Relaxed structures: Pm-3m SrMg(100) on R-3m NaScO2(10-14)

5 cells of SrMg(100) on 4 of NaScO2(10-14), with [02-1] along [4-40-1]; the film is strained by −2.0% and −4.5% in the plane and +4.1% along its normal. The learned potential PET-MAD placed the film on the substrate, for up to three pairs of terminations. DFT then relaxed up to 6 Å on each side of the interface, with the rest of the substrate held and the rest of the film rigid, and the same atoms of each slab alone.

The interface (15 Mg, 32 Na, 64 O, 32 Sc and 15 Sr atoms), relaxed in r2SCAN+rVV10:
158
Lattice="6.31 6.4756 0 -6.31 6.4756 0 0 0 43.2" pbc="T T F"
Na -1.577 2.211 6.97
Na 1.578 2.211 6.97
O -3.157 4.053 7.007
O -0.002 4.053 7.007
O 3.153 4.053 7.007
Na -1.577 8.687 6.97
Na 1.578 8.687 6.97
O -0.002 10.529 7.007
O 0.001 0.351 7.228
Sc -4.734 5.35 7.2
Sc -1.579 5.35 7.2
Sc 1.576 5.35 7.2
Sc 4.731 5.35 7.2
O -3.154 6.827 7.228
O 0.001 6.827 7.228
O 3.156 6.827 7.228
O -4.733 5.541 9.226
O -1.578 5.541 9.226
O 1.577 5.541 9.226
O 4.732 5.541 9.226
Sc -0.001 0.523 9.32
Sc -3.156 6.999 9.32
Sc -0.001 6.999 9.32
Sc 3.154 6.999 9.32
Na -3.156 3.714 9.357
Na -0.001 3.714 9.357
Na 3.154 3.714 9.357
Na -0.001 10.19 9.357
O -1.577 1.916 9.477
O 1.578 1.916 9.477
O -1.577 8.392 9.477
O 1.578 8.392 9.477
O 0 0.598 11.462
O -3.155 7.073 11.462
O 0 7.073 11.462
O 3.155 7.073 11.462
Sc -1.577 2.028 11.591
Sc 1.577 2.028 11.591
Na -4.732 5.265 11.591
Na -1.577 5.265 11.591
Na 1.577 5.265 11.591
Na 4.732 5.265 11.591
Sc -1.577 8.503 11.591
Sc 1.577 8.503 11.591
O -3.155 3.458 11.719
O 0 3.458 11.719
O 3.155 3.458 11.719
O 0 9.933 11.719
O -1.577 2.135 13.721
O 1.577 2.135 13.721
O -1.578 8.61 13.721
O 1.578 8.61 13.721
Na 0 0.327 13.85
Sc -3.155 3.565 13.85
Sc 0 3.565 13.85
Sc 3.155 3.565 13.85
Na -3.155 6.803 13.85
Na 0 6.803 13.85
Na 3.155 6.803 13.85
Sc 0 10.04 13.85
O -4.732 4.995 13.978
O -1.577 4.995 13.978
O 1.577 4.995 13.978
O 4.732 4.995 13.978
O -3.155 3.672 15.98
O 0 3.672 15.98
O 3.155 3.672 15.98
O 0 10.147 15.98
Na -1.578 1.864 16.108
Na 1.577 1.864 16.108
Sc -4.732 5.102 16.108
Sc -1.577 5.102 16.108
Sc 1.577 5.102 16.108
Sc 4.732 5.102 16.108
Na -1.578 8.34 16.108
Na 1.578 8.34 16.108
O 0 0.056 16.237
O -3.155 6.532 16.237
O 0 6.532 16.237
O 3.155 6.532 16.237
O -4.732 5.209 18.239
O -1.578 5.209 18.239
O 1.578 5.209 18.239
O 4.732 5.209 18.239
Sc 0.004 0.164 18.366
Na -3.158 3.396 18.361
Na 0.01 3.394 18.373
Na 3.153 3.385 18.375
Sc -3.157 6.63 18.373
Sc 0 6.63 18.364
Sc 3.154 6.639 18.357
Na -0.004 9.862 18.362
O -1.584 8.046 18.518
O -4.727 8.052 18.524
O 1.573 8.053 18.478
O 4.739 8.062 18.486
O 0 0.274 20.491
O -3.159 6.724 20.515
O -0.003 6.724 20.49
O 3.162 6.75 20.467
Sc -1.582 1.679 20.613
Na -4.76 4.929 20.628
Na -1.582 4.923 20.626
Na 1.604 4.938 20.629
Na 4.736 4.928 20.574
Sc -1.572 8.139 20.641
Sc 1.574 8.156 20.614
Sc 1.582 1.667 20.665
O -0.015 9.561 20.738
O 0.023 3.12 20.778
O -3.156 9.551 20.776
O 3.15 9.612 20.751
O -1.591 1.824 22.684
O 1.595 8.286 22.666
O 1.564 1.811 22.84
Sc -0.03 3.233 22.843
Sc 3.22 3.327 22.85
O -1.55 8.233 22.829
Sc -0.012 9.745 22.846
Sc 3.117 9.664 22.835
O -1.559 11.077 22.819
Na -3.18 6.408 22.884
Na 0.077 6.46 22.864
O 1.6 4.649 23.032
Na 3.237 6.505 23.006
Na 6.187 6.466 22.955
O -1.599 4.57 23.069
O 1.539 11.089 23.055
Mg 1.601 4.927 25.044
Mg -1.469 7.928 25.016
Mg -1.668 4.677 25.13
Mg -4.582 8.191 25.059
Mg 1.384 11.409 25.093
Sr 1.528 8.569 27.121
Sr -0.891 1.069 27.281
Sr -2.233 10.23 27.399
Sr -3.376 6.245 27.745
Sr 0.26 4.869 27.978
Mg -2.37 3.372 29.727
Mg 2.929 6.362 29.734
Mg 0.329 11.272 29.687
Mg 1.599 2.257 29.807
Mg -0.874 7.736 29.773
Sr -0.941 1.021 31.977
Sr 0.321 4.906 31.977
Sr -3.465 6.201 31.977
Sr 1.583 8.791 31.977
Sr -2.203 10.086 31.977
Mg 1.58 2.312 34.151
Mg -2.206 3.607 34.151
Mg 2.842 6.197 34.151
Mg -0.944 7.492 34.151
Mg 0.318 11.377 34.151
Sr -0.945 1.017 36.305
Sr 0.317 4.902 36.305
Sr -3.469 6.197 36.305
Sr 1.579 8.788 36.305
Sr -2.207 10.083 36.305

The strained slab of Pm-3m SrMg(100) alone (15 Mg and 15 Sr atoms), relaxed in r2SCAN+rVV10:
30
Lattice="6.31 6.4756 0 -6.31 6.4756 0 0 0 24" pbc="T T F"
Mg 1.512 2.378 6.483
Mg -2.304 3.452 6.516
Mg 2.708 6.331 6.516
Mg -0.69 7.555 6.509
Mg 0.431 11.132 6.505
Sr -3.432 6.196 8.647
Sr -0.92 0.949 8.687
Sr 0.306 4.865 8.722
Sr -2.207 10.069 8.682
Sr 1.607 8.765 8.832
Mg 1.598 2.27 10.902
Mg -2.174 3.591 10.933
Mg 2.87 6.145 10.937
Mg -0.96 7.459 10.93
Mg 0.332 11.375 10.921
Sr -0.928 0.986 13.107
Sr 0.334 4.872 13.107
Sr -3.452 6.167 13.107
Sr 1.596 8.757 13.107
Sr -2.19 10.052 13.107
Mg 1.593 2.277 15.282
Mg -2.193 3.572 15.282
Mg 2.855 6.163 15.282
Mg -0.931 7.458 15.282
Mg 0.331 11.343 15.282
Sr -0.932 0.983 17.435
Sr 0.33 4.868 17.435
Sr -3.456 6.163 17.435
Sr 1.592 8.753 17.435
Sr -2.194 10.048 17.435

The interface (15 Mg, 32 Na, 64 O, 32 Sc and 15 Sr atoms), relaxed in r2SCAN+rVV10:
158
Lattice="6.31 6.4756 0 -6.31 6.4756 0 0 0 43.2" pbc="T T F"
Na -1.577 2.211 6.793
Na 1.578 2.211 6.793
O -3.157 4.053 6.83
O -0.002 4.053 6.83
O 3.153 4.053 6.83
Na -1.577 8.687 6.793
Na 1.578 8.687 6.793
O -0.002 10.529 6.83
Sc -4.734 5.35 7.023
Sc -1.579 5.35 7.023
Sc 1.576 5.35 7.023
Sc 4.731 5.35 7.023
O 0.001 0.351 7.051
O -3.154 6.827 7.051
O 0.001 6.827 7.051
O 3.156 6.827 7.051
O -4.733 5.541 9.048
O -1.578 5.541 9.048
O 1.577 5.541 9.048
O 4.732 5.541 9.048
Sc -0.001 0.523 9.142
Sc -3.156 6.999 9.142
Sc -0.001 6.999 9.142
Sc 3.154 6.999 9.142
Na -3.156 3.714 9.18
Na -0.001 3.714 9.18
Na 3.154 3.714 9.18
Na -0.001 10.19 9.18
O -1.577 1.916 9.3
O 1.578 1.916 9.3
O -1.577 8.392 9.3
O 1.578 8.392 9.3
O 0 0.598 11.285
O -3.155 7.073 11.285
O 0 7.073 11.285
O 3.155 7.073 11.285
Sc -1.577 2.028 11.413
Sc 1.577 2.028 11.413
Na -4.732 5.265 11.413
Na -1.577 5.265 11.413
Na 1.577 5.265 11.413
Na 4.732 5.265 11.413
Sc -1.577 8.503 11.413
Sc 1.577 8.503 11.413
O -3.155 3.458 11.542
O 0 3.458 11.542
O 3.155 3.458 11.542
O 0 9.933 11.542
O -1.577 2.135 13.544
O 1.577 2.135 13.544
O -1.578 8.61 13.544
O 1.578 8.61 13.544
Na 0 0.327 13.672
Sc -3.155 3.565 13.672
Sc 0 3.565 13.672
Sc 3.155 3.565 13.672
Na -3.155 6.803 13.672
Na 0 6.803 13.672
Na 3.155 6.803 13.672
Sc 0 10.04 13.672
O -4.732 4.995 13.801
O -1.577 4.995 13.801
O 1.577 4.995 13.801
O 4.732 4.995 13.801
O -3.155 3.672 15.803
O 0 3.672 15.803
O 3.155 3.672 15.803
O 0 10.147 15.803
Na -1.578 1.864 15.931
Na 1.577 1.864 15.931
Sc -4.732 5.102 15.931
Sc -1.577 5.102 15.931
Sc 1.577 5.102 15.931
Sc 4.732 5.102 15.931
Na -1.578 8.34 15.931
Na 1.578 8.34 15.931
O 0 0.056 16.06
O -3.155 6.532 16.06
O 0 6.532 16.06
O 3.155 6.532 16.06
O -4.732 5.209 18.061
O -1.578 5.209 18.061
O 1.578 5.209 18.061
O 4.732 5.209 18.061
Sc 0.006 0.151 18.178
Na -3.17 3.383 18.194
Na 0.001 3.388 18.155
Na 3.171 3.396 18.187
Sc -3.146 6.639 18.184
Sc -0.006 6.646 18.197
Sc 3.148 6.634 18.183
Na 0.001 9.867 18.211
O 4.73 8.046 18.299
O -4.719 8.052 18.302
O -1.576 8.061 18.344
O 1.567 8.053 18.351
O 0.025 0.254 20.303
O -3.157 6.739 20.325
O -0.024 6.74 20.323
O 3.162 6.726 20.307
Sc -1.579 1.645 20.415
Sc 1.606 1.674 20.419
Na -1.621 4.926 20.398
Na 1.593 4.946 20.367
O -0.002 3.122 20.457
Na -4.732 4.907 20.487
Na 4.773 4.932 20.478
Sc 1.554 8.13 20.51
Sc -1.576 8.174 20.509
O -3.124 9.616 20.571
O 3.126 9.553 20.605
O 0.011 9.586 20.691
Sc 0.012 3.309 22.446
O -1.501 1.782 22.473
O 1.578 1.872 22.491
O 1.557 8.182 22.642
O -1.641 8.302 22.626
Sc 3.096 3.341 22.655
O -1.595 4.539 22.748
O 1.542 4.656 22.654
Na -0.112 6.379 22.697
Na 3.168 6.441 22.676
Sc 3.223 9.63 22.676
Na -3.144 6.424 22.751
Na -6.2 6.531 22.789
Sc -0.001 9.696 22.827
O -1.552 11.12 23.027
O 1.65 10.975 23.101
Sr 4.868 5.408 25.509
Sr -4.013 4.543 25.629
Sr 1.287 7.197 25.58
Sr -0.124 3.117 25.858
Sr -2.498 8.227 25.872
Mg 2.403 4.468 27.821
Mg -5.257 6.964 27.816
Mg 3.698 8.25 27.786
Mg -0.015 9.585 27.834
Mg -1.23 5.72 27.861
Sr -0.077 3.102 30.101
Sr -3.829 4.426 30.057
Sr 4.962 5.679 30.085
Sr 1.187 7.015 30.104
Sr -2.622 8.29 30.05
Mg 2.449 4.407 32.321
Mg -1.337 5.702 32.321
Mg -5.123 6.997 32.321
Mg 3.711 8.292 32.321
Mg -0.075 9.587 32.321
Sr -0.077 3.106 34.501
Sr -3.863 4.401 34.501
Sr 4.971 5.697 34.501
Sr 1.185 6.992 34.501
Sr -2.601 8.287 34.501
Mg 2.448 4.4 36.668
Mg -1.338 5.695 36.668
Mg -5.124 6.99 36.668
Mg 3.71 8.286 36.668
Mg -0.076 9.581 36.668

The strained slab of Pm-3m SrMg(100) alone (15 Mg and 15 Sr atoms), relaxed in r2SCAN+rVV10:
30
Lattice="6.31 6.4756 0 -6.31 6.4756 0 0 0 24" pbc="T T F"
Sr -0.065 3.115 6.498
Sr -3.85 4.407 6.497
Sr 4.989 5.706 6.501
Sr 1.202 6.996 6.496
Sr -2.585 8.295 6.486
Mg 2.465 4.403 8.655
Mg -1.328 5.709 8.654
Mg -5.104 7.004 8.655
Mg 3.722 8.294 8.656
Mg -0.065 9.583 8.655
Sr -0.063 3.115 10.893
Sr -3.849 4.409 10.894
Sr 4.988 5.705 10.892
Sr 1.201 6.997 10.894
Sr -2.585 8.295 10.898
Mg 2.462 4.409 13.081
Mg -1.324 5.704 13.081
Mg -5.11 6.999 13.081
Mg 3.724 8.294 13.081
Mg -0.062 9.589 13.081
Sr -0.065 3.109 15.261
Sr -3.851 4.404 15.261
Sr 4.983 5.699 15.261
Sr 1.197 6.994 15.261
Sr -2.589 8.289 15.261
Mg 2.46 4.403 17.428
Mg -1.326 5.698 17.428
Mg -5.112 6.993 17.428
Mg 3.722 8.288 17.428
Mg -0.064 9.583 17.428
